Relaxed structures from a DFT study of Sc at the Σ5 (210)[001] symmetric tilt grain boundary in fcc Rh

They can include metastable forms and reference structures, such as a clean host or a free molecule. Learned potentials proposed many of the starting structures, and made any amorphous part.

A periodic cell (Rh149Sc), relaxed in r2SCAN with the first 25 atoms held:
150
Lattice="9.5015 -4.2492 0 0 8.4984 0 0 0 26.248" pbc="T T T"
Rh 6.651 -1.635 1.146
Rh 0.95 2.614 1.146
Rh 4.751 2.614 1.146
Rh 8.551 2.614 1.146
Rh 2.85 6.863 1.146
Rh 8.551 -3.368 1.787
Rh 2.85 0.881 1.787
Rh 6.651 0.881 1.787
Rh 0.95 5.13 1.787
Rh 4.751 5.13 1.787
Rh 8.551 -3.421 24.378
Rh 2.85 0.828 24.378
Rh 6.651 0.828 24.378
Rh 0.95 5.077 24.378
Rh 4.751 5.077 24.378
Rh 6.651 -1.704 25.025
Rh 0.95 2.545 25.025
Rh 4.751 2.545 25.025
Rh 8.551 2.545 25.025
Rh 2.85 6.794 25.025
Rh 0.95 0.021 26.214
Rh 4.751 0.021 26.214
Rh 8.551 0.021 26.214
Rh 2.85 4.27 26.214
Rh 6.651 4.27 26.214
Rh 4.75 -0.819 2.689
Rh 8.551 -0.819 2.69
Rh 2.851 3.431 2.69
Rh 6.651 3.431 2.689
Rh 0.95 7.679 2.693
Rh 6.65 -2.541 3.573
Rh 0.95 1.707 3.575
Rh 4.751 1.708 3.573
Rh 8.551 1.708 3.572
Rh 2.851 5.957 3.572
Rh 2.85 0.025 4.372
Rh 6.65 0.023 4.372
Rh 0.95 4.271 4.37
Rh 4.751 4.272 4.372
Rh 8.55 4.274 4.372
Rh 4.749 -1.681 5.239
Rh 8.551 -1.682 5.242
Rh 2.849 2.568 5.242
Rh 6.651 2.567 5.239
Rh 0.95 6.816 5.241
Rh 0.95 0.873 6.121
Rh 4.751 0.872 6.115
Rh 8.55 0.872 6.116
Rh 2.853 5.122 6.116
Rh 6.652 5.121 6.115
Rh 2.85 -0.817 6.902
Rh 6.652 -0.818 6.901
Rh 0.95 3.434 6.908
Rh 4.749 3.431 6.901
Rh 8.551 3.433 6.903
Rh 8.555 -2.517 7.79
Rh 2.848 1.732 7.79
Rh 6.655 1.731 7.785
Rh 0.95 5.991 7.769
Rh 4.748 5.98 7.786
Rh 4.749 0.028 8.643
Rh 6.654 4.277 8.643
Rh 0.95 0.026 8.661
Rh 8.554 0.03 8.65
Rh 2.848 4.279 8.65
Rh 6.634 -1.665 9.432
Rh 4.768 2.583 9.432
Rh 8.552 2.593 9.45
Rh 2.849 6.842 9.45
Rh 0.95 2.604 9.469
Rh 8.548 -3.387 10.346
Rh 2.853 0.862 10.346
Rh 6.649 0.861 10.331
Rh 4.752 5.111 10.331
Rh 0.95 5.131 10.361
Rh 4.779 -0.815 11.233
Rh 8.541 -0.848 11.205
Rh 2.862 3.401 11.204
Rh 6.623 3.434 11.232
Rh 0.95 7.619 11.252
Rh 6.647 -2.55 11.896
Rh 0.95 1.667 11.89
Rh 4.755 1.699 11.896
Rh 8.509 1.711 11.891
Rh 2.893 5.96 11.891
Rh 2.862 -0.014 13.087
Rh 6.678 -0.01 13.087
Sc 0.951 4.241 13.081
Rh 4.725 4.239 13.088
Rh 8.541 4.238 13.088
Rh 6.646 -2.592 14.272
Rh 0.951 1.632 14.274
Rh 4.754 1.657 14.272
Rh 8.51 1.674 14.278
Rh 2.891 5.923 14.278
Rh 4.78 -0.85 14.932
Rh 6.623 3.399 14.932
Rh 0.951 7.588 14.912
Rh 8.543 -0.881 14.957
Rh 2.861 3.368 14.957
Rh 8.55 -3.424 15.817
Rh 2.852 0.825 15.818
Rh 6.65 0.822 15.832
Rh 0.95 5.095 15.807
Rh 4.752 5.072 15.832
Rh 6.635 -1.708 16.731
Rh 4.767 2.542 16.731
Rh 0.95 2.562 16.695
Rh 8.552 2.552 16.715
Rh 2.849 6.801 16.715
Rh 0.951 -0.016 17.504
Rh 4.749 -0.015 17.52
Rh 8.554 -0.013 17.514
Rh 2.849 4.236 17.514
Rh 6.654 4.234 17.52
Rh 8.554 -2.562 18.375
Rh 2.848 1.687 18.375
Rh 6.654 1.687 18.38
Rh 0.95 5.946 18.398
Rh 4.747 5.936 18.38
Rh 2.851 -0.865 19.262
Rh 6.652 -0.867 19.263
Rh 0.95 3.386 19.256
Rh 4.749 3.383 19.263
Rh 8.551 3.385 19.262
Rh 0.951 0.823 20.041
Rh 4.751 0.821 20.048
Rh 8.55 0.821 20.046
Rh 2.853 5.071 20.046
Rh 6.652 5.07 20.048
Rh 4.75 -1.732 20.928
Rh 8.552 -1.732 20.925
Rh 2.85 2.518 20.925
Rh 6.652 2.518 20.928
Rh 0.95 6.766 20.926
Rh 2.851 -0.029 21.795
Rh 6.65 -0.031 21.795
Rh 0.95 4.217 21.797
Rh 4.751 4.219 21.795
Rh 8.551 4.22 21.795
Rh 6.651 -2.597 22.59
Rh 0.951 1.652 22.588
Rh 4.752 1.653 22.59
Rh 8.551 1.652 22.59
Rh 2.852 5.902 22.59
Rh 4.751 -0.871 23.479
Rh 8.551 -0.871 23.478
Rh 2.851 3.378 23.478
Rh 6.652 3.378 23.478
Rh 0.951 7.627 23.474

A periodic cell (Rh149Sc), relaxed in r2SCAN with the first 25 atoms held:
150
Lattice="9.5015 -4.2492 0 0 8.4984 0 0 0 26.248" pbc="T T T"
Rh 6.651 -1.635 1.146
Rh 0.95 2.614 1.146
Rh 4.751 2.614 1.146
Rh 8.551 2.614 1.146
Rh 2.85 6.863 1.146
Rh 8.551 -3.368 1.787
Rh 2.85 0.881 1.787
Rh 6.651 0.881 1.787
Rh 0.95 5.13 1.787
Rh 4.751 5.13 1.787
Rh 8.551 -3.421 24.378
Rh 2.85 0.828 24.378
Rh 6.651 0.828 24.378
Rh 0.95 5.077 24.378
Rh 4.751 5.077 24.378
Rh 6.651 -1.704 25.025
Rh 0.95 2.545 25.025
Rh 4.751 2.545 25.025
Rh 8.551 2.545 25.025
Rh 2.85 6.794 25.025
Rh 0.95 0.021 26.214
Rh 4.751 0.021 26.214
Rh 8.551 0.021 26.214
Rh 2.85 4.27 26.214
Rh 6.651 4.27 26.214
Rh 4.751 -0.811 2.691
Rh 8.551 -0.812 2.692
Rh 2.851 3.438 2.691
Rh 6.651 3.438 2.692
Rh 0.95 7.687 2.692
Rh 6.65 -2.529 3.578
Rh 0.95 1.72 3.578
Rh 4.75 1.72 3.577
Rh 8.551 1.719 3.579
Rh 2.85 5.969 3.577
Rh 2.85 0.039 4.376
Rh 6.65 0.039 4.376
Rh 0.951 4.289 4.377
Rh 4.75 4.288 4.376
Rh 8.551 4.289 4.377
Rh 4.75 -1.661 5.246
Rh 8.551 -1.66 5.247
Rh 2.85 2.588 5.246
Rh 6.65 2.588 5.245
Rh 0.95 6.838 5.245
Rh 0.95 0.897 6.126
Rh 4.751 0.898 6.125
Rh 8.552 0.898 6.124
Rh 2.851 5.147 6.125
Rh 6.652 5.146 6.126
Rh 2.85 -0.788 6.909
Rh 6.652 -0.787 6.912
Rh 0.949 3.462 6.912
Rh 4.75 3.461 6.909
Rh 8.551 3.46 6.91
Rh 8.552 -2.482 7.795
Rh 2.849 1.765 7.794
Rh 6.653 1.766 7.794
Rh 0.949 6.015 7.794
Rh 4.753 6.015 7.794
Rh 0.947 0.066 8.665
Rh 4.752 0.066 8.659
Rh 8.552 0.071 8.664
Rh 2.85 4.316 8.659
Rh 6.654 4.316 8.665
Rh 6.657 -1.612 9.46
Rh 0.945 2.637 9.46
Rh 4.754 2.635 9.452
Rh 8.552 2.637 9.462
Rh 2.848 6.884 9.452
Rh 2.838 0.909 10.346
Rh 4.763 5.158 10.347
Rh 8.552 -3.331 10.353
Rh 6.646 0.912 10.354
Rh 0.954 5.162 10.354
Rh 4.751 -0.794 11.231
Rh 2.851 3.456 11.23
Rh 8.552 -0.779 11.287
Rh 6.653 3.462 11.257
Rh 0.949 7.712 11.258
Rh 6.663 -2.485 11.915
Rh 8.552 1.747 11.909
Rh 0.94 1.765 11.915
Rh 4.722 1.761 11.894
Rh 2.88 6.01 11.895
Rh 6.543 0.051 13.048
Rh 1.06 4.302 13.047
Rh 2.89 -0.043 13.075
Rh 4.713 4.203 13.076
Rh 8.552 4.319 13.088
Rh 6.553 -2.703 14.277
Rh 1.047 1.545 14.277
Rh 4.734 1.616 14.283
Rh 8.551 1.699 14.264
Rh 2.867 5.865 14.283
Sc 8.552 -0.952 14.541
Rh 4.763 -0.898 14.926
Rh 6.63 3.335 14.922
Rh 2.839 3.351 14.927
Rh 0.973 7.583 14.923
Rh 8.551 -3.468 15.807
Rh 6.671 0.786 15.801
Rh 0.93 5.036 15.801
Rh 2.876 0.791 15.858
Rh 4.725 5.04 15.859
Rh 6.663 -1.737 16.688
Rh 0.937 2.512 16.688
Rh 4.742 2.526 16.718
Rh 8.551 2.48 16.712
Rh 2.861 6.775 16.718
Rh 0.947 -0.051 17.503
Rh 4.768 -0.055 17.514
Rh 8.552 -0.058 17.486
Rh 2.834 4.194 17.514
Rh 6.655 4.198 17.503
Rh 8.552 -2.587 18.357
Rh 2.859 1.654 18.392
Rh 6.654 1.651 18.372
Rh 0.947 5.9 18.372
Rh 4.742 5.903 18.392
Rh 6.658 -0.896 19.244
Rh 0.944 3.353 19.244
Rh 2.848 -0.893 19.26
Rh 4.752 3.357 19.26
Rh 8.551 3.355 19.257
Rh 0.947 0.798 20.038
Rh 4.754 0.795 20.036
Rh 2.847 5.045 20.036
Rh 6.655 5.048 20.038
Rh 8.552 0.802 20.056
Rh 4.752 -1.75 20.926
Rh 8.551 -1.748 20.919
Rh 2.849 2.499 20.925
Rh 6.649 2.501 20.924
Rh 0.953 6.75 20.924
Rh 2.851 -0.044 21.794
Rh 6.649 -0.045 21.791
Rh 0.952 4.205 21.791
Rh 4.75 4.206 21.794
Rh 8.551 4.207 21.791
Rh 6.651 -2.606 22.586
Rh 0.951 1.643 22.586
Rh 4.752 1.642 22.588
Rh 8.552 1.64 22.583
Rh 2.85 5.891 22.588
Rh 4.75 -0.877 23.477
Rh 8.552 -0.879 23.477
Rh 2.852 3.372 23.477
Rh 6.651 3.372 23.475
Rh 0.95 7.621 23.476

A periodic cell (Rh149Sc), relaxed in r2SCAN with the first 25 atoms held:
150
Lattice="9.5015 -4.2492 0 0 8.4984 0 0 0 26.248" pbc="T T T"
Rh 6.651 -1.635 1.146
Rh 0.95 2.614 1.146
Rh 4.751 2.614 1.146
Rh 8.551 2.614 1.146
Rh 2.85 6.863 1.146
Rh 8.551 -3.368 1.787
Rh 2.85 0.881 1.787
Rh 6.651 0.881 1.787
Rh 0.95 5.13 1.787
Rh 4.751 5.13 1.787
Rh 8.551 -3.421 24.378
Rh 2.85 0.828 24.378
Rh 6.651 0.828 24.378
Rh 0.95 5.077 24.378
Rh 4.751 5.077 24.378
Rh 6.651 -1.704 25.025
Rh 0.95 2.545 25.025
Rh 4.751 2.545 25.025
Rh 8.551 2.545 25.025
Rh 2.85 6.794 25.025
Rh 0.95 0.021 26.214
Rh 4.751 0.021 26.214
Rh 8.551 0.021 26.214
Rh 2.85 4.27 26.214
Rh 6.651 4.27 26.214
Rh 4.75 -0.823 2.69
Rh 8.552 -0.826 2.69
Rh 2.852 3.426 2.69
Rh 6.651 3.426 2.691
Rh 0.95 7.675 2.691
Rh 6.65 -2.548 3.576
Rh 0.95 1.701 3.576
Rh 4.751 1.699 3.574
Rh 8.551 1.697 3.579
Rh 2.85 5.949 3.574
Rh 2.851 0.013 4.373
Rh 6.648 0.012 4.375
Rh 0.952 4.261 4.375
Rh 4.75 4.262 4.373
Rh 8.551 4.263 4.376
Rh 4.751 -1.697 5.241
Rh 8.551 -1.694 5.247
Rh 2.848 2.553 5.241
Rh 6.648 2.554 5.242
Rh 0.952 6.803 5.242
Rh 0.947 0.854 6.124
Rh 4.754 0.851 6.126
Rh 8.552 0.857 6.105
Rh 2.847 5.101 6.126
Rh 6.654 5.103 6.124
Rh 2.848 -0.839 6.904
Rh 6.658 -0.843 6.919
Rh 0.943 3.406 6.918
Rh 4.753 3.41 6.904
Rh 8.551 3.409 6.907
Rh 8.552 -2.537 7.809
Rh 2.86 1.704 7.772
Rh 6.655 1.7 7.792
Rh 0.947 5.95 7.793
Rh 4.742 5.953 7.773
Rh 4.766 -0.006 8.65
Rh 2.834 4.243 8.649
Rh 0.946 -0.002 8.662
Rh 8.552 -0.009 8.677
Rh 6.656 4.248 8.662
Rh 4.743 2.574 9.445
Rh 2.859 6.823 9.445
Rh 6.663 -1.688 9.474
Rh 8.551 2.527 9.45
Rh 0.938 2.561 9.473
Rh 2.875 0.837 10.303
Rh 4.726 5.086 10.303
Rh 8.551 -3.423 10.358
Rh 6.671 0.832 10.365
Rh 0.93 5.08 10.365
Rh 4.756 -0.859 11.233
Rh 2.845 3.39 11.233
Rh 6.629 3.379 11.242
Rh 0.972 7.628 11.242
Sc 8.552 -0.908 11.605
Rh 6.548 -2.651 11.892
Rh 1.052 1.598 11.892
Rh 4.736 1.658 11.886
Rh 8.552 1.757 11.907
Rh 2.865 5.907 11.886
Rh 2.884 -0.046 13.102
Rh 6.531 0.027 13.116
Rh 4.719 4.202 13.102
Rh 1.072 4.275 13.116
Rh 8.553 4.327 13.083
Rh 6.66 -2.537 14.262
Rh 0.941 1.712 14.262
Rh 4.72 1.716 14.276
Rh 8.551 1.686 14.258
Rh 2.881 5.965 14.276
Rh 4.751 -0.834 14.938
Rh 8.552 -0.826 14.881
Rh 2.852 3.415 14.937
Rh 6.657 3.418 14.906
Rh 0.946 7.667 14.906
Rh 8.551 -3.378 15.814
Rh 2.838 0.863 15.822
Rh 6.645 0.866 15.811
Rh 0.956 5.115 15.81
Rh 4.763 5.112 15.822
Rh 6.656 -1.661 16.707
Rh 0.944 2.588 16.708
Rh 4.753 2.586 16.714
Rh 8.551 2.585 16.7
Rh 2.847 6.835 16.715
Rh 0.947 0.015 17.501
Rh 4.752 0.016 17.508
Rh 8.551 0.021 17.501
Rh 2.85 4.266 17.508
Rh 6.655 4.264 17.501
Rh 8.551 -2.534 18.372
Rh 2.848 1.714 18.373
Rh 6.652 1.715 18.372
Rh 0.949 5.964 18.373
Rh 4.753 5.963 18.374
Rh 2.851 -0.843 19.257
Rh 6.652 -0.841 19.255
Rh 0.949 3.408 19.255
Rh 4.75 3.407 19.257
Rh 8.551 3.405 19.254
Rh 0.95 0.841 20.038
Rh 4.751 0.842 20.039
Rh 8.552 0.842 20.039
Rh 2.851 5.091 20.039
Rh 6.652 5.09 20.038
Rh 4.751 -1.716 20.923
Rh 8.552 -1.715 20.922
Rh 2.85 2.534 20.922
Rh 6.651 2.534 20.922
Rh 0.951 6.783 20.923
Rh 2.851 -0.018 21.792
Rh 6.65 -0.018 21.791
Rh 0.951 4.231 21.791
Rh 4.75 4.231 21.792
Rh 8.551 4.232 21.79
Rh 6.651 -2.587 22.585
Rh 0.951 1.662 22.585
Rh 4.751 1.662 22.586
Rh 8.552 1.662 22.584
Rh 2.851 5.912 22.586
Rh 4.751 -0.865 23.476
Rh 8.552 -0.865 23.476
Rh 2.851 3.384 23.476
Rh 6.651 3.384 23.475
Rh 0.95 7.633 23.476

A periodic cell (Rh149Sc), relaxed in r2SCAN with the first 25 atoms held:
150
Lattice="9.5015 -4.2492 0 0 8.4984 0 0 0 26.248" pbc="T T T"
Rh 6.651 -1.635 1.146
Rh 0.95 2.614 1.146
Rh 4.751 2.614 1.146
Rh 8.551 2.614 1.146
Rh 2.85 6.863 1.146
Rh 8.551 -3.368 1.787
Rh 2.85 0.881 1.787
Rh 6.651 0.881 1.787
Rh 0.95 5.13 1.787
Rh 4.751 5.13 1.787
Rh 8.551 -3.421 24.378
Rh 2.85 0.828 24.378
Rh 6.651 0.828 24.378
Rh 0.95 5.077 24.378
Rh 4.751 5.077 24.378
Rh 6.651 -1.704 25.025
Rh 0.95 2.545 25.025
Rh 4.751 2.545 25.025
Rh 8.551 2.545 25.025
Rh 2.85 6.794 25.025
Rh 0.95 0.021 26.214
Rh 4.751 0.021 26.214
Rh 8.551 0.021 26.214
Rh 2.85 4.27 26.214
Rh 6.651 4.27 26.214
Rh 4.75 -0.814 2.692
Rh 8.553 -0.814 2.69
Rh 2.851 3.433 2.695
Rh 6.65 3.435 2.69
Rh 0.951 7.684 2.692
Rh 6.65 -2.536 3.574
Rh 0.945 1.712 3.575
Rh 4.756 1.713 3.575
Rh 8.552 1.714 3.574
Rh 2.85 5.964 3.578
Rh 2.85 0.034 4.38
Rh 6.651 0.029 4.371
Rh 0.948 4.281 4.377
Rh 4.752 4.281 4.376
Rh 8.551 4.279 4.371
Rh 4.748 -1.672 5.25
Rh 8.551 -1.673 5.248
Rh 2.85 2.585 5.222
Rh 6.65 2.576 5.248
Rh 0.951 6.826 5.25
Rh 0.952 0.883 6.124
Rh 4.75 0.883 6.124
Rh 8.552 0.884 6.118
Rh 2.85 5.13 6.13
Rh 6.651 5.133 6.118
Rh 2.851 -0.796 6.923
Rh 6.664 -0.813 6.897
Rh 0.95 3.44 6.911
Rh 4.751 3.44 6.911
Rh 8.539 3.436 6.897
Rh 8.555 -2.502 7.792
Rh 6.648 1.748 7.792
Rh 2.852 1.751 7.793
Rh 0.954 5.992 7.799
Rh 4.749 5.992 7.799
Rh 0.943 0.037 8.651
Rh 4.758 0.036 8.65
Rh 8.535 0.066 8.651
Rh 2.85 4.254 8.671
Rh 6.668 4.316 8.651
Rh 6.652 -1.637 9.46
Rh 0.946 2.62 9.462
Rh 4.755 2.621 9.462
Rh 8.552 2.612 9.46
Rh 2.851 6.842 9.453
Rh 8.578 -3.363 10.334
Rh 6.624 0.886 10.334
Rh 0.952 5.143 10.359
Rh 4.749 5.143 10.358
Sc 2.852 0.867 10.455
Rh 8.534 -0.809 11.232
Rh 6.669 3.44 11.231
Rh 4.796 -0.811 11.29
Rh 2.85 3.478 11.291
Rh 0.905 7.687 11.288
Rh 6.689 -2.562 11.902
Rh 8.514 1.687 11.902
Rh 0.876 1.757 11.936
Rh 4.827 1.76 11.937
Rh 2.852 6.043 11.915
Rh 6.672 -0.012 13.099
Rh 8.532 4.237 13.099
Rh 0.939 4.255 13.098
Rh 4.763 4.256 13.097
Rh 2.85 -0.047 13.175
Rh 6.652 -2.604 14.278
Rh 0.963 1.619 14.294
Rh 4.736 1.618 14.294
Rh 8.549 1.645 14.278
Rh 2.849 5.864 14.281
Rh 4.762 -0.89 14.919
Rh 8.56 -0.885 14.918
Rh 2.851 3.359 14.912
Rh 6.643 3.365 14.918
Rh 0.94 7.609 14.919
Rh 8.547 -3.435 15.825
Rh 2.849 0.805 15.83
Rh 6.654 0.814 15.825
Rh 0.946 5.062 15.82
Rh 4.754 5.062 15.82
Rh 6.655 -1.714 16.712
Rh 0.951 2.538 16.713
Rh 4.749 2.538 16.712
Rh 8.547 2.535 16.712
Rh 2.85 6.783 16.708
Rh 0.948 -0.031 17.511
Rh 4.753 -0.031 17.51
Rh 8.552 -0.031 17.509
Rh 2.85 4.221 17.506
Rh 6.65 4.218 17.509
Rh 8.552 -2.575 18.379
Rh 2.85 1.675 18.382
Rh 6.649 1.674 18.379
Rh 0.949 5.924 18.377
Rh 4.751 5.924 18.376
Rh 2.85 -0.879 19.254
Rh 6.652 -0.879 19.259
Rh 0.951 3.371 19.256
Rh 4.749 3.371 19.256
Rh 8.55 3.37 19.259
Rh 0.95 0.81 20.042
Rh 4.751 0.81 20.042
Rh 8.552 0.81 20.042
Rh 2.85 5.06 20.041
Rh 6.65 5.06 20.042
Rh 4.751 -1.74 20.924
Rh 8.552 -1.74 20.925
Rh 2.851 2.51 20.927
Rh 6.65 2.509 20.925
Rh 0.95 6.759 20.924
Rh 2.85 -0.037 21.793
Rh 6.651 -0.037 21.793
Rh 0.95 4.213 21.793
Rh 4.751 4.213 21.793
Rh 8.551 4.213 21.793
Rh 6.652 -2.601 22.587
Rh 0.95 1.647 22.588
Rh 4.751 1.647 22.588
Rh 8.552 1.648 22.587
Rh 2.851 5.897 22.586
Rh 4.751 -0.874 23.476
Rh 8.552 -0.874 23.476
Rh 2.851 3.376 23.477
Rh 6.651 3.376 23.476
Rh 0.95 7.624 23.476

A periodic cell (Rh149Sc), relaxed in r2SCAN with the first 25 atoms held:
150
Lattice="9.5015 -4.2492 0 0 8.4984 0 0 0 26.248" pbc="T T T"
Rh 6.651 -1.635 1.146
Rh 0.95 2.614 1.146
Rh 4.751 2.614 1.146
Rh 8.551 2.614 1.146
Rh 2.85 6.863 1.146
Rh 8.551 -3.368 1.787
Rh 2.85 0.881 1.787
Rh 6.651 0.881 1.787
Rh 0.95 5.13 1.787
Rh 4.751 5.13 1.787
Rh 8.551 -3.421 24.378
Rh 2.85 0.828 24.378
Rh 6.651 0.828 24.378
Rh 0.95 5.077 24.378
Rh 4.751 5.077 24.378
Rh 6.651 -1.704 25.025
Rh 0.95 2.545 25.025
Rh 4.751 2.545 25.025
Rh 8.551 2.545 25.025
Rh 2.85 6.794 25.025
Rh 0.95 0.021 26.214
Rh 4.751 0.021 26.214
Rh 8.551 0.021 26.214
Rh 2.85 4.27 26.214
Rh 6.651 4.27 26.214
Rh 4.751 -0.821 2.691
Rh 8.552 -0.82 2.691
Rh 2.851 3.429 2.69
Rh 6.651 3.429 2.691
Rh 0.95 7.678 2.691
Rh 6.651 -2.544 3.575
Rh 0.95 1.704 3.575
Rh 4.751 1.704 3.575
Rh 8.551 1.705 3.575
Rh 2.85 5.954 3.576
Rh 2.85 0.019 4.374
Rh 6.651 0.019 4.374
Rh 0.95 4.269 4.374
Rh 4.751 4.269 4.374
Rh 8.55 4.269 4.374
Rh 4.75 -1.687 5.243
Rh 8.551 -1.687 5.242
Rh 2.85 2.563 5.24
Rh 6.65 2.562 5.242
Rh 0.95 6.811 5.243
Rh 0.95 0.864 6.12
Rh 4.751 0.864 6.12
Rh 8.552 0.865 6.121
Rh 2.851 5.114 6.122
Rh 6.65 5.114 6.121
Rh 2.85 -0.826 6.91
Rh 6.652 -0.826 6.906
Rh 0.951 3.423 6.908
Rh 4.749 3.424 6.908
Rh 8.55 3.423 6.905
Rh 8.553 -2.526 7.786
Rh 2.851 1.724 7.784
Rh 6.651 1.724 7.787
Rh 0.95 5.974 7.789
Rh 4.752 5.973 7.789
Rh 0.947 0.018 8.654
Rh 4.754 0.018 8.654
Rh 8.552 0.017 8.656
Rh 2.85 4.27 8.658
Rh 6.651 4.267 8.656
Rh 0.951 2.585 9.45
Rh 4.75 2.586 9.45
Rh 6.656 -1.667 9.452
Rh 8.547 2.582 9.452
Rh 2.85 6.831 9.454
Rh 8.548 -3.391 10.341
Rh 2.85 0.849 10.333
Rh 6.654 0.858 10.341
Rh 0.945 5.106 10.344
Rh 4.755 5.106 10.344
Rh 4.763 -0.849 11.244
Rh 8.559 -0.845 11.246
Rh 2.85 3.4 11.249
Rh 6.643 3.405 11.246
Rh 0.939 7.65 11.244
Rh 6.652 -2.556 11.892
Rh 0.967 1.668 11.873
Rh 4.733 1.667 11.873
Rh 8.551 1.693 11.892
Rh 2.85 5.909 11.884
Rh 2.851 -0.042 12.996
Rh 6.672 -0.014 13.076
Rh 8.532 4.234 13.076
Rh 0.942 4.251 13.075
Rh 4.76 4.25 13.076
Rh 0.883 1.71 14.235
Rh 4.818 1.712 14.234
Rh 6.685 -2.611 14.268
Rh 8.516 1.639 14.267
Rh 2.85 6 14.254
Rh 4.797 -0.851 14.875
Rh 8.535 -0.851 14.931
Rh 2.85 3.438 14.872
Rh 6.668 3.398 14.932
Rh 0.906 7.648 14.877
Sc 2.852 0.819 15.72
Rh 8.579 -3.407 15.829
Rh 6.623 0.842 15.829
Rh 0.953 5.099 15.806
Rh 4.747 5.099 15.807
Rh 6.652 -1.685 16.703
Rh 0.945 2.574 16.703
Rh 4.756 2.574 16.703
Rh 8.551 2.564 16.703
Rh 2.85 6.795 16.713
Rh 0.942 -0.012 17.515
Rh 4.759 -0.012 17.515
Rh 8.535 0.018 17.513
Rh 2.85 4.205 17.495
Rh 6.668 4.268 17.513
Rh 8.555 -2.551 18.374
Rh 2.851 1.702 18.374
Rh 6.648 1.698 18.374
Rh 0.953 5.942 18.367
Rh 4.749 5.942 18.367
Rh 2.851 -0.848 19.243
Rh 6.663 -0.866 19.268
Rh 0.949 3.388 19.254
Rh 4.751 3.388 19.254
Rh 8.538 3.384 19.267
Rh 0.951 0.828 20.039
Rh 4.75 0.829 20.039
Rh 8.552 0.829 20.045
Rh 2.851 5.075 20.033
Rh 6.651 5.078 20.045
Rh 4.749 -1.725 20.918
Rh 8.552 -1.726 20.92
Rh 2.85 2.532 20.945
Rh 6.65 2.524 20.92
Rh 0.952 6.773 20.918
Rh 2.85 -0.022 21.788
Rh 6.651 -0.027 21.797
Rh 0.948 4.225 21.791
Rh 4.752 4.225 21.791
Rh 8.551 4.223 21.796
Rh 6.65 -2.593 22.588
Rh 0.946 1.656 22.588
Rh 4.756 1.656 22.588
Rh 8.553 1.657 22.589
Rh 2.851 5.907 22.584
Rh 4.75 -0.868 23.475
Rh 8.553 -0.868 23.477
Rh 2.851 3.379 23.472
Rh 6.65 3.381 23.477
Rh 0.951 7.63 23.475
